Relaxed crystal structures

TlI2 (P21/c), relaxed in r2SCAN+rVV10:
{"group": "P2_1/c", "cell": {"a": 4.6, "b": 7.93, "c": 14.096, "beta": 99.83}, "sites": [["Tl", "4e", 0.026, 0.2912, 0.2989], ["I", "4e", 0.1407, 0.1448, 0.0491], ["I", "4e", 0.45, 0.013, 0.6497]]}

TlRuI3 (Pnma), relaxed in r2SCAN+rVV10:
{"group": "Pnma", "cell": {"a": 9.529, "b": 4.095, "c": 15.985}, "sites": [["Tl", "4c", 0.4248, 0.25, 0.8273], ["Ru", "4c", 0.1569, 0.25, 0.0508], ["I", "4c", 0.2843, 0.25, 0.2033], ["I", "4c", 0.1758, 0.25, 0.5007], ["I", "4c", 0.0153, 0.25, 0.9056]]}

TlIn2I3 (P-3m1), relaxed in r2SCAN+rVV10:
{"group": "P-3m1", "cell": {"a": 5.909, "c": 7.234}, "sites": [["Tl", "1a", 0, 0, 0], ["In", "2d", "1/3", "2/3", 0.3362], ["I", "1b", 0, 0, 0.5], ["I", "2d", "1/3", "2/3", 0.8317]]}

TlI3 (P-3c1), relaxed in r2SCAN+rVV10:
{"group": "P-3c1", "cell": {"a": 9.605, "c": 11.531}, "sites": [["Tl", "2b", 0, 0, 0], ["Tl", "4d", "1/3", "2/3", 0.1432], ["I", "6f", 0.7368, 0, 0.25], ["I", "12g", 0.5978, 0.7147, 0.4015]]}

Tl4PdI6 (P4/mnc), relaxed in r2SCAN+rVV10:
{"group": "P4/mnc", "cell": {"a": 8.589, "c": 10.883}, "sites": [["Tl", "8g", 0.1464, 0.6464, 0.25], ["Pd", "2a", 0, 0, 0], ["I", "4e", 0, 0, 0.3154], ["I", "8h", 0.1378, 0.2783, 0]]}

TlSb2I3 (C2/m), relaxed in r2SCAN+rVV10:
{"group": "C2/m", "cell": {"a": 13.659, "b": 4.361, "c": 15.739, "beta": 95.71}, "sites": [["Tl", "4i", 0.3778, 0, 0.4275], ["Sb", "4i", 0.1803, 0, 1.001], ["Sb", "4i", 0.1667, 0, 0.1849], ["I", "4i", 0.5176, 0, 0.1393], ["I", "4i", 0.8185, 0, 0.2418], ["I", "4i", 0.1192, 0, 0.4139]]}

TlGa2I3 (P21/m), relaxed in r2SCAN+rVV10:
{"group": "P2_1/m", "cell": {"a": 6.689, "b": 4.657, "c": 13.296, "beta": 97.52}, "sites": [["Tl", "2e", 0.0697, 0.25, 0.199], ["Ga", "2e", 0.3128, 0.25, 0.8655], ["Ga", "2e", 0.3145, 0.25, 0.5383], ["I", "2e", 0.5737, 0.25, 0.286], ["I", "2e", 0.7314, 0.25, 0.9574], ["I", "2e", 0.9019, 0.25, 0.61]]}

TlGaAlI3 (P21/m), relaxed in r2SCAN+rVV10:
{"group": "P2_1/m", "cell": {"a": 6.724, "b": 4.427, "c": 13.914, "beta": 98.43}, "sites": [["Tl", "2e", 0.0184, 0.25, 0.1846], ["Al", "2e", 0.3458, 0.25, 0.8424], ["Ga", "2e", 0.3065, 0.25, 0.5168], ["I", "2e", 0.5435, 0.25, 0.2892], ["I", "2e", 0.7274, 0.25, 0.949], ["I", "2e", 0.9222, 0.25, 0.6114]]}

TlInGaI3 (P21/m), relaxed in r2SCAN+rVV10:
{"group": "P2_1/m", "cell": {"a": 6.784, "b": 4.706, "c": 13.479, "beta": 97.09}, "sites": [["Tl", "2e", 0.0668, 0.25, 0.195], ["Ga", "2e", 0.3161, 0.25, 0.8693], ["In", "2e", 0.3348, 0.25, 0.5363], ["I", "2e", 0.5678, 0.25, 0.2771], ["I", "2e", 0.731, 0.25, 0.9582], ["I", "2e", 0.911, 0.25, 0.6175]]}
